Relaxed structures from a DFT study of S substituting for Ti at the metastable form of the coincidence interface of C54 TiSi2(001) with N-terminated TiN(111)

They can include metastable forms and reference structures, such as a clean host or a free molecule. Learned potentials proposed many of the starting structures, and made any amorphous part.

A periodic cell (N76SSi80Ti96), relaxed in r2SCAN with the first 59 atoms held:
253
Lattice="11.873 4.1324 0 2.3153 12.3972 0 0.2345 0.0124 21.0248" pbc="T T T"
Ti 6.356 7.856 17.347
Ti 3.435 8.077 17.347
Ti 5.11 10.427 17.323
Ti 6.681 12.847 17.29
Ti 1.513 0.639 17.364
Ti 5.979 2.877 17.383
Ti 3.102 3.053 17.412
Ti 10.534 5.026 17.408
Ti 7.616 5.262 17.356
Ti 4.733 5.464 17.391
Ti 12.098 7.407 17.391
Ti 9.21 7.651 17.359
Ti 10.799 10.035 17.421
Ti 7.928 10.238 17.39
Ti 2.23 10.663 17.45
Ti 9.538 12.677 17.424
Ti 11.206 15.053 17.409
Ti 1.791 5.681 17.458
Ti 12.423 12.433 17.457
N 4.486 2.087 18.432
N 7.726 6.929 18.438
N 1.609 2.26 18.488
N 6.113 4.529 18.548
N 10.602 6.675 18.456
N 1.984 7.333 18.47
N 6.452 9.472 18.51
N 5.291 12.108 18.544
N 3.703 9.65 18.623
N 10.833 11.763 18.592
N 7.948 11.984 18.611
N 9.711 14.342 18.601
N 14.264 16.41 18.648
N 9.004 4.4 18.669
N 12.093 9.033 18.698
N 9.258 9.31 18.657
N 12.606 14.183 18.709
N 4.814 7.095 19.03
N 3.217 4.712 19.062
Si 6.618 12.36 19.894
Si 4.128 8.533 19.989
Ti 9.077 11.016 20.009
Ti 4.155 11.219 19.973
Si 8.97 5.514 20.142
Si 1.839 1.852 20.22
Ti 4.311 2.91 20.194
Si 4.253 5.746 20.193
Ti 6.744 7.011 20.166
Ti 11.431 7.12 20.215
Si 9.136 8.355 20.225
Si 6.536 9.832 20.239
Si 9.004 14.188 20.235
Ti 11.276 15.274 20.156
Si 6.627 4.293 20.251
Si 11.645 4.557 20.297
Si 11.561 9.672 20.328
Si 11.361 12.067 20.288
Si 13.204 13.62 20.29
Si 1.997 4.238 20.426
Ti 1.834 7.019 20.368
Ti 2.795 9.068 1.2
Ti 7.589 9.06 1.236
Si 7.561 11.791 1.195
Ti 9.944 13.198 1.234
Ti 5.253 13.252 1.168
Ti 5.236 5.002 1.29
Ti 9.987 4.955 1.295
Si 5.195 7.718 1.305
Si 9.977 10.425 1.337
Si 5.207 10.569 1.262
Si 2.769 11.78 1.288
Si 12.344 14.677 1.346
Si 0.552 2.276 1.425
Si 5.274 2.261 1.358
Si 2.896 3.6 1.397
Si 7.57 3.551 1.357
Si 2.924 6.341 1.373
Si 7.687 6.369 1.369
Si 9.948 7.653 1.406
Ti 12.399 9.091 1.458
Si 12.285 11.76 1.508
Si 5.145 11.862 3.342
Si 2.874 2.188 3.416
Si 5.207 3.583 3.425
Si 2.806 7.73 3.448
Ti 5.227 9.129 3.399
Si 2.875 10.479 3.434
Si 7.677 10.481 3.362
Si 9.941 11.816 3.441
Ti 7.589 13.198 3.36
Si 9.993 14.58 3.435
Ti 0.484 0.808 3.462
Si 9.957 3.578 3.498
Ti 2.86 4.982 3.501
Ti 7.618 4.953 3.49
Si 5.29 6.395 3.45
Si 10.023 6.351 3.508
Si 7.618 7.703 3.465
Si 12.318 7.686 3.535
Ti 9.988 9.089 3.505
Ti 12.334 13.24 3.497
Si 12.39 10.485 3.57
Ti 6.368 11.164 5.421
Si 4.134 1.582 5.459
Ti 6.445 2.937 5.522
Si 6.46 8.421 5.511
Si 3.976 9.743 5.544
Si 4.061 12.576 5.545
Ti 1.714 2.925 5.587
Si 4.112 4.313 5.583
Si 8.87 4.301 5.617
Si 6.375 5.612 5.616
Ti 4.029 7.051 5.582
Si 8.747 9.898 5.643
Ti 11.167 11.184 5.644
Si 8.729 12.423 5.551
Si 11.148 13.91 5.618
Ti 13.546 15.297 5.624
Si 1.645 5.622 5.669
Si 11.187 5.623 5.665
Ti 8.816 7.064 5.69
Si 1.723 8.442 5.655
Si 11.168 8.432 5.674
Si 6.079 12.663 7.391
Si 9.126 13.858 7.439
Si 6.371 9.784 7.542
Si 3.94 5.607 7.643
Si 1.717 1.569 7.653
Ti 4.067 2.893 7.698
Ti 6.367 7.029 7.687
Ti 4.125 11.118 7.68
Si 11.384 4.244 7.83
Si 6.468 4.252 7.828
Si 8.849 5.548 7.82
Ti 1.669 7.005 7.787
Ti 11.223 7.021 7.795
Si 4.182 8.408 7.773
Si 8.429 8.587 7.762
Si 11.421 9.679 7.757
Si 13.339 13.894 7.83
Ti 11.154 15.313 7.781
Si 1.659 4.251 7.911
Si 11.121 12.535 7.857
S 7.608 13.25 8.851
Si 9.682 9.43 9.485
Si 3.125 9.593 9.505
Si 7.94 6.854 9.557
Si 5.632 8.028 9.823
Si 5.449 10.844 9.805
Ti 1.362 0.504 9.885
Ti 4.97 5.42 9.896
Ti 10.38 5.058 10.025
Si 9.597 11.739 9.992
Ti 6.019 2.864 10.076
Si 3.182 3.113 10.088
Si 1.768 5.767 10.117
Ti 12.429 12.499 10.073
Si 12.066 7.421 10.165
Si 11.189 15.082 10.286
N 6.159 9.485 10.74
N 1.651 2.429 10.938
N 3.155 4.757 10.918
N 4.88 7.107 11.123
N 12.347 9 11.068
N 5.183 12.063 11.07
N 4.407 2.257 11.196
N 11.823 4.123 11.161
N 8.994 4.227 11.238
N 6.118 4.498 11.201
N 10.74 6.715 11.208
N 1.883 7.24 11.19
N 9.402 9.246 11.215
N 3.46 9.678 11.227
N 10.932 11.704 11.209
N 8.255 11.889 11.206
N 12.443 14.135 11.225
N 9.764 14.362 11.19
N 7.776 6.913 11.253
Ti 7.889 8.579 12.349
Ti 6.64 11.208 12.285
Ti 8.181 13.569 12.344
Ti 3.049 1.342 12.352
Ti 7.477 3.643 12.45
Ti 9.159 5.967 12.393
Ti 6.25 6.144 12.396
Ti 3.322 6.44 12.374
Ti 10.72 8.341 12.421
Ti 4.907 8.787 12.39
Ti 2.019 8.985 12.403
Ti 3.633 11.384 12.355
Ti 12.757 15.744 12.439
Ti 4.617 3.823 12.5
Ti 1.755 4.019 12.518
Ti 12.022 5.721 12.481
Ti 12.269 10.734 12.463
Ti 9.487 10.94 12.488
Ti 10.987 13.378 12.505
N 1.526 0.656 13.628
N 4.721 5.485 13.649
N 9.22 7.643 13.631
N 6.338 7.858 13.596
N 3.434 8.055 13.634
N 7.936 10.229 13.611
N 5.078 10.445 13.57
N 6.698 12.839 13.597
N 5.993 2.854 13.651
N 3.112 3.045 13.655
N 10.52 5.027 13.663
N 7.639 5.26 13.673
N 1.846 5.674 13.663
N 12.127 7.422 13.665
N 10.838 10.003 13.708
N 2.199 10.645 13.668
N 12.42 12.399 13.68
N 9.551 12.64 13.692
N 11.2 15.038 13.706
Ti 8.062 11.9 14.834
Ti 5.178 12.092 14.815
Ti 4.484 2.151 14.866
Ti 1.626 2.345 14.901
Ti 9.021 4.3 14.906
Ti 6.112 4.527 14.936
Ti 3.238 4.744 14.921
Ti 10.631 6.7 14.901
Ti 7.708 6.915 14.857
Ti 4.845 7.106 14.861
Ti 1.959 7.301 14.933
Ti 12.225 9.079 14.926
Ti 9.332 9.308 14.891
Ti 6.449 9.508 14.865
Ti 3.575 9.716 14.873
Ti 12.584 14.064 14.941
Ti 9.685 14.316 14.923
Ti 14.198 16.459 14.92
Ti 10.956 11.685 14.973
N 2.995 1.398 16.101
N 7.51 3.579 16.147
N 12.007 5.736 16.138
N 9.125 5.973 16.137
N 6.209 6.183 16.139
N 7.821 8.577 16.107
N 4.96 8.768 16.092
N 6.574 11.169 16.069
N 3.709 11.37 16.137
N 8.183 13.59 16.108
N 4.6 3.805 16.154
N 1.738 4.013 16.166
N 3.337 6.388 16.176
N 10.72 8.381 16.151
N 2.073 8.992 16.168
N 12.328 10.748 16.203
N 9.423 10.984 16.174
N 11.06 13.376 16.181
N 12.712 15.739 16.174

A periodic cell (N76SSi80Ti96), relaxed in r2SCAN with the first 59 atoms held:
253
Lattice="11.873 4.1324 0 2.3153 12.3972 0 0.2345 0.0124 21.0248" pbc="T T T"
Ti 6.356 7.856 17.347
Ti 3.435 8.077 17.347
Ti 5.11 10.427 17.323
Ti 6.681 12.847 17.29
Ti 1.513 0.639 17.364
Ti 5.979 2.877 17.383
Ti 3.102 3.053 17.412
Ti 10.534 5.026 17.408
Ti 7.616 5.262 17.356
Ti 4.733 5.464 17.391
Ti 12.098 7.407 17.391
Ti 9.21 7.651 17.359
Ti 10.799 10.035 17.421
Ti 7.928 10.238 17.39
Ti 2.23 10.663 17.45
Ti 9.538 12.677 17.424
Ti 11.206 15.053 17.409
Ti 1.791 5.681 17.458
Ti 12.423 12.433 17.457
N 4.486 2.087 18.432
N 7.726 6.929 18.438
N 1.609 2.26 18.488
N 6.113 4.529 18.548
N 10.602 6.675 18.456
N 1.984 7.333 18.47
N 6.452 9.472 18.51
N 5.291 12.108 18.544
N 3.703 9.65 18.623
N 10.833 11.763 18.592
N 7.948 11.984 18.611
N 9.711 14.342 18.601
N 14.264 16.41 18.648
N 9.004 4.4 18.669
N 12.093 9.033 18.698
N 9.258 9.31 18.657
N 12.606 14.183 18.709
N 4.814 7.095 19.03
N 3.217 4.712 19.062
Si 6.618 12.36 19.894
Si 4.128 8.533 19.989
Ti 9.077 11.016 20.009
Ti 4.155 11.219 19.973
Si 8.97 5.514 20.142
Si 1.839 1.852 20.22
Ti 4.311 2.91 20.194
Si 4.253 5.746 20.193
Ti 6.744 7.011 20.166
Ti 11.431 7.12 20.215
Si 9.136 8.355 20.225
Si 6.536 9.832 20.239
Si 9.004 14.188 20.235
Ti 11.276 15.274 20.156
Si 6.627 4.293 20.251
Si 11.645 4.557 20.297
Si 11.561 9.672 20.328
Si 11.361 12.067 20.288
Si 13.204 13.62 20.29
Si 1.997 4.238 20.426
Ti 1.834 7.019 20.368
Ti 2.79 9.06 1.205
Ti 7.584 9.067 1.241
Si 7.55 11.807 1.213
Ti 5.241 13.245 1.181
Ti 9.935 13.193 1.244
Ti 9.979 4.943 1.28
Ti 5.226 4.988 1.292
Si 5.19 7.713 1.291
Si 9.973 10.435 1.348
Si 5.21 10.572 1.272
Si 2.767 11.77 1.282
Si 12.336 14.661 1.342
Si 5.268 2.241 1.383
Si 0.548 2.265 1.421
Si 7.553 3.536 1.358
Si 2.887 3.583 1.407
Si 2.912 6.331 1.377
Si 7.677 6.366 1.358
Si 9.949 7.66 1.389
Ti 12.394 9.085 1.459
Si 12.275 11.759 1.512
Si 5.259 6.39 3.437
Si 7.565 7.699 3.435
Ti 5.2 9.113 3.39
Si 2.869 10.472 3.432
Si 7.611 10.495 3.384
Si 5.139 11.846 3.373
Ti 7.564 13.198 3.43
Ti 0.477 0.796 3.453
Si 2.886 2.178 3.451
Si 5.199 3.571 3.455
Si 9.953 3.567 3.468
Ti 7.605 4.949 3.479
Ti 2.841 4.97 3.504
Si 10.006 6.327 3.458
Si 2.791 7.719 3.453
Si 12.315 7.667 3.533
Ti 9.975 9.073 3.498
Si 9.904 11.814 3.454
Ti 12.314 13.243 3.506
Si 9.981 14.594 3.454
Si 12.373 10.482 3.569
Si 6.431 8.438 5.522
Si 3.979 9.748 5.543
Si 8.714 9.814 5.545
Ti 6.367 11.193 5.519
Si 4.044 1.505 5.575
Ti 1.694 2.907 5.617
Ti 6.41 2.892 5.576
Si 8.855 4.22 5.575
Si 4.078 4.285 5.59
Si 6.325 5.598 5.582
Si 11.148 5.658 5.592
Ti 4.025 7.047 5.596
Ti 8.781 7.032 5.576
Si 1.688 8.414 5.645
Ti 11.111 11.164 5.645
Si 4.055 12.577 5.559
Si 8.782 12.592 5.635
Ti 13.509 15.257 5.6
Si 1.623 5.6 5.667
Si 11.169 8.43 5.666
Si 11.06 13.863 5.662
Si 11.587 4.301 7.596
Si 8.412 5.559 7.571
Si 8.514 8.473 7.625
Si 6.375 9.784 7.587
Si 1.775 1.536 7.702
Ti 4.019 2.921 7.722
Si 3.9 5.599 7.661
Ti 6.322 7.044 7.675
Ti 4.084 11.131 7.661
Si 6.362 4.216 7.847
Ti 1.646 6.987 7.769
Ti 11.13 7.028 7.792
Si 4.076 8.406 7.812
Si 11.32 9.751 7.78
Ti 8.71 11.096 7.767
Si 11.093 12.534 7.813
Si 6.433 12.559 7.772
Si 8.687 13.92 7.812
Si 13.358 13.854 7.834
Ti 11.086 15.308 7.806
Si 1.625 4.241 7.898
S 10.033 4.982 8.935
Si 7.824 7.052 9.539
Si 9.667 9.274 9.465
Si 3.183 9.766 9.541
Si 5.85 10.998 9.682
Si 5.547 8.13 9.806
Ti 4.945 5.438 9.918
Si 9.427 11.861 10.017
Ti 12.434 12.535 10.034
Ti 3.726 12.789 9.978
Ti 6.01 2.823 10.075
Si 3.171 3.081 10.09
Si 1.753 5.774 10.101
Si 12.025 7.427 10.196
Si 11.187 15.121 10.343
N 6.215 9.515 10.765
N 1.648 2.409 10.937
N 3.147 4.747 10.915
N 4.888 7.122 11.11
N 12.343 9.011 11.063
N 10.859 11.768 11.097
N 5.222 12.065 11.072
N 4.418 2.219 11.162
N 6.107 4.488 11.185
N 7.812 6.905 11.219
N 1.875 7.253 11.164
N 9.406 9.291 11.197
N 3.484 9.677 11.248
N 8.166 11.928 11.233
N 12.459 14.143 11.223
N 9.747 14.366 11.204
N 14.251 16.477 11.249
N 8.992 4.18 11.342
N 10.781 6.761 11.28
Ti 9.223 5.925 12.265
Ti 7.893 8.591 12.336
Ti 6.602 11.199 12.318
Ti 3.053 1.354 12.371
Ti 12.029 5.708 12.434
Ti 6.262 6.149 12.386
Ti 3.311 6.446 12.361
Ti 10.73 8.392 12.445
Ti 4.927 8.777 12.383
Ti 2.023 8.979 12.39
Ti 12.244 10.759 12.425
Ti 3.704 11.339 12.409
Ti 8.168 13.585 12.37
Ti 12.79 15.75 12.429
Ti 7.44 3.636 12.475
Ti 4.603 3.831 12.484
Ti 1.753 4.025 12.512
Ti 9.478 10.957 12.462
Ti 10.993 13.381 12.505
N 1.535 0.659 13.641
N 10.528 5.032 13.641
N 7.658 5.267 13.645
N 4.72 5.488 13.634
N 1.837 5.687 13.649
N 9.229 7.629 13.597
N 6.353 7.852 13.59
N 3.439 8.052 13.631
N 7.947 10.227 13.613
N 5.096 10.434 13.604
N 6.696 12.841 13.619
N 5.979 2.853 13.666
N 3.108 3.051 13.655
N 12.138 7.429 13.667
N 10.835 10.027 13.705
N 2.204 10.643 13.669
N 12.423 12.405 13.673
N 9.551 12.646 13.691
N 11.197 15.031 13.711
Ti 7.721 6.91 14.841
Ti 8.069 11.896 14.843
Ti 5.185 12.099 14.844
Ti 4.484 2.156 14.868
Ti 1.63 2.354 14.911
Ti 9.023 4.302 14.884
Ti 6.109 4.528 14.931
Ti 3.241 4.745 14.913
Ti 10.632 6.704 14.88
Ti 4.852 7.101 14.857
Ti 1.959 7.307 14.927
Ti 12.226 9.093 14.926
Ti 9.341 9.309 14.879
Ti 6.452 9.507 14.854
Ti 3.579 9.719 14.868
Ti 12.588 14.065 14.94
Ti 9.687 14.318 14.932
Ti 14.204 16.466 14.918
Ti 10.954 11.682 14.959
N 2.994 1.401 16.105
N 7.511 3.583 16.144
N 12.006 5.739 16.135
N 9.128 5.973 16.131
N 6.215 6.185 16.133
N 10.722 8.381 16.145
N 7.827 8.575 16.101
N 4.965 8.765 16.093
N 6.58 11.164 16.073
N 3.709 11.37 16.141
N 8.183 13.59 16.11
N 4.6 3.809 16.155
N 1.737 4.021 16.163
N 3.338 6.391 16.169
N 2.075 8.992 16.167
N 12.329 10.753 16.201
N 9.426 10.984 16.174
N 11.061 13.375 16.177
N 12.713 15.741 16.169

A periodic cell (N76SSi80Ti96), relaxed in r2SCAN with the first 59 atoms held:
253
Lattice="11.873 4.1324 0 2.3153 12.3972 0 0.2345 0.0124 21.0248" pbc="T T T"
Ti 6.356 7.856 17.347
Ti 3.435 8.077 17.347
Ti 5.11 10.427 17.323
Ti 6.681 12.847 17.29
Ti 1.513 0.639 17.364
Ti 5.979 2.877 17.383
Ti 3.102 3.053 17.412
Ti 10.534 5.026 17.408
Ti 7.616 5.262 17.356
Ti 4.733 5.464 17.391
Ti 12.098 7.407 17.391
Ti 9.21 7.651 17.359
Ti 10.799 10.035 17.421
Ti 7.928 10.238 17.39
Ti 2.23 10.663 17.45
Ti 9.538 12.677 17.424
Ti 11.206 15.053 17.409
Ti 1.791 5.681 17.458
Ti 12.423 12.433 17.457
N 4.486 2.087 18.432
N 7.726 6.929 18.438
N 1.609 2.26 18.488
N 6.113 4.529 18.548
N 10.602 6.675 18.456
N 1.984 7.333 18.47
N 6.452 9.472 18.51
N 5.291 12.108 18.544
N 3.703 9.65 18.623
N 10.833 11.763 18.592
N 7.948 11.984 18.611
N 9.711 14.342 18.601
N 14.264 16.41 18.648
N 9.004 4.4 18.669
N 12.093 9.033 18.698
N 9.258 9.31 18.657
N 12.606 14.183 18.709
N 4.814 7.095 19.03
N 3.217 4.712 19.062
Si 6.618 12.36 19.894
Si 4.128 8.533 19.989
Ti 9.077 11.016 20.009
Ti 4.155 11.219 19.973
Si 8.97 5.514 20.142
Si 1.839 1.852 20.22
Ti 4.311 2.91 20.194
Si 4.253 5.746 20.193
Ti 6.744 7.011 20.166
Ti 11.431 7.12 20.215
Si 9.136 8.355 20.225
Si 6.536 9.832 20.239
Si 9.004 14.188 20.235
Ti 11.276 15.274 20.156
Si 6.627 4.293 20.251
Si 11.645 4.557 20.297
Si 11.561 9.672 20.328
Si 11.361 12.067 20.288
Si 13.204 13.62 20.29
Si 1.997 4.238 20.426
Ti 1.834 7.019 20.368
Ti 2.791 9.046 1.211
Ti 7.586 9.049 1.24
Si 7.557 11.789 1.212
Ti 5.245 13.235 1.182
Ti 9.94 13.182 1.248
Ti 9.982 4.927 1.286
Ti 5.229 4.974 1.297
Si 5.193 7.691 1.301
Si 9.976 10.424 1.337
Si 5.204 10.556 1.27
Si 2.767 11.759 1.283
Si 12.341 14.655 1.349
Si 0.547 2.245 1.414
Si 5.273 2.232 1.382
Si 7.559 3.531 1.363
Si 2.889 3.573 1.408
Si 2.917 6.314 1.376
Si 7.681 6.345 1.363
Si 9.952 7.622 1.398
Ti 12.398 9.076 1.45
Si 12.279 11.745 1.511
Ti 0.496 0.779 3.45
Si 2.91 2.153 3.447
Si 5.287 6.358 3.45
Si 7.612 7.677 3.441
Ti 5.223 9.093 3.389
Si 2.881 10.463 3.432
Si 7.648 10.471 3.373
Si 5.172 11.83 3.366
Ti 7.597 13.176 3.419
Si 5.239 3.55 3.462
Si 9.975 3.556 3.505
Ti 2.851 4.945 3.519
Ti 7.646 4.937 3.501
Si 10.055 6.303 3.499
Si 12.346 7.643 3.514
Si 2.798 7.692 3.454
Ti 9.999 9.056 3.471
Si 9.944 11.785 3.46
Ti 12.346 13.223 3.502
Si 10.009 14.583 3.452
Si 12.392 10.458 3.574
Si 6.461 8.404 5.512
Si 4.003 9.726 5.535
Si 8.754 9.761 5.547
Ti 6.422 11.162 5.497
Si 4.051 12.497 5.511
Si 4.097 1.476 5.567
Ti 1.749 2.88 5.619
Ti 6.46 2.87 5.593
Si 4.125 4.263 5.574
Si 8.9 4.255 5.632
Si 6.394 5.573 5.617
Ti 4.054 7.044 5.58
Ti 8.781 6.993 5.615
Si 11.197 8.303 5.575
Si 8.841 12.579 5.615
Si 11.11 13.853 5.637
Ti 13.557 15.272 5.644
Si 1.562 5.537 5.714
Si 11.21 5.674 5.709
Si 1.725 8.417 5.653
Ti 11.138 11.086 5.68
Si 2.043 1.292 7.593
Si 4.106 5.637 7.616
Si 6.415 9.742 7.557
Ti 4.146 11.096 7.642
Ti 4.089 2.909 7.715
Ti 6.376 7.02 7.68
Si 8.499 8.473 7.692
Ti 8.807 11.108 7.727
Si 11.41 4.247 7.809
Si 8.793 5.509 7.8
Ti 1.762 6.999 7.795
Si 4.161 8.401 7.796
Si 6.537 12.498 7.772
Si 11.128 12.614 7.766
Si 13.415 13.888 7.849
Ti 11.139 15.254 7.797
Si 6.522 4.281 7.855
Si 1.983 4.372 7.886
Si 8.753 13.881 7.854
Si 11.339 10.121 8.085
S 11.72 7.692 8.245
Si 8.024 6.913 9.543
Si 9.436 9.555 9.538
Si 3.221 9.699 9.517
Si 5.782 10.97 9.712
Si 5.646 8.077 9.815
Ti 4.989 5.445 9.92
Ti 3.739 12.789 9.895
Ti 10.374 5.014 10.013
Si 9.347 12.036 10.01
Ti 12.416 12.516 10.017
Ti 6.021 2.827 10.063
Si 3.229 3.109 10.066
Si 1.809 5.8 10.101
Si 12.103 7.478 10.309
Si 11.188 15.07 10.286
N 6.223 9.509 10.75
N 1.656 2.43 10.835
N 3.177 4.757 10.924
N 10.753 6.725 11.098
N 4.898 7.127 11.112
N 12.369 9.038 11.055
N 10.818 11.804 11.077
N 5.203 12.057 11.075
N 4.419 2.228 11.166
N 11.834 4.119 11.154
N 9.002 4.226 11.224
N 6.125 4.493 11.192
N 7.788 6.931 11.241
N 1.877 7.258 11.164
N 9.379 9.309 11.227
N 3.469 9.684 11.232
N 12.444 14.134 11.221
N 9.755 14.366 11.204
N 8.126 11.962 11.251
Ti 6.595 11.222 12.332
Ti 3.037 1.354 12.35
Ti 7.482 3.66 12.445
Ti 9.161 5.982 12.385
Ti 6.263 6.16 12.388
Ti 3.323 6.453 12.372
Ti 10.701 8.363 12.431
Ti 7.86 8.595 12.353
Ti 4.912 8.793 12.376
Ti 2.009 8.981 12.375
Ti 12.231 10.767 12.413
Ti 9.471 10.984 12.447
Ti 3.641 11.386 12.359
Ti 8.157 13.618 12.386
Ti 12.758 15.74 12.442
Ti 4.613 3.843 12.486
Ti 1.772 4.04 12.529
Ti 12.009 5.722 12.482
Ti 10.987 13.386 12.507
N 1.519 0.663 13.627
N 4.72 5.495 13.641
N 1.833 5.692 13.645
N 12.123 7.434 13.65
N 9.216 7.654 13.626
N 6.335 7.866 13.596
N 3.43 8.065 13.627
N 7.934 10.245 13.613
N 5.067 10.449 13.585
N 6.683 12.857 13.615
N 5.993 2.877 13.657
N 3.111 3.055 13.652
N 10.518 5.033 13.655
N 7.642 5.272 13.67
N 10.821 10.022 13.688
N 2.196 10.646 13.663
N 12.416 12.402 13.668
N 9.544 12.653 13.692
N 11.199 15.046 13.704
Ti 7.712 6.924 14.85
Ti 8.062 11.909 14.848
Ti 5.168 12.107 14.824
Ti 4.476 2.164 14.871
Ti 1.618 2.357 14.894
Ti 9.022 4.309 14.897
Ti 6.106 4.532 14.932
Ti 3.238 4.75 14.922
Ti 10.629 6.71 14.897
Ti 4.845 7.112 14.857
Ti 1.952 7.305 14.924
Ti 12.218 9.088 14.91
Ti 9.328 9.322 14.876
Ti 6.444 9.515 14.871
Ti 3.572 9.722 14.869
Ti 12.58 14.066 14.932
Ti 9.687 14.324 14.926
Ti 14.196 16.471 14.915
Ti 10.95 11.69 14.962
N 2.99 1.405 16.102
N 7.511 3.587 16.146
N 12.004 5.742 16.135
N 9.125 5.977 16.135
N 6.211 6.187 16.135
N 10.718 8.387 16.144
N 7.823 8.582 16.105
N 4.956 8.77 16.092
N 6.57 11.175 16.07
N 3.704 11.373 16.138
N 8.181 13.598 16.11
N 4.599 3.811 16.156
N 1.732 4.021 16.16
N 3.334 6.393 16.171
N 2.07 8.994 16.165
N 12.325 10.752 16.197
N 9.422 10.989 16.172
N 11.058 13.377 16.177
N 12.711 15.74 16.171
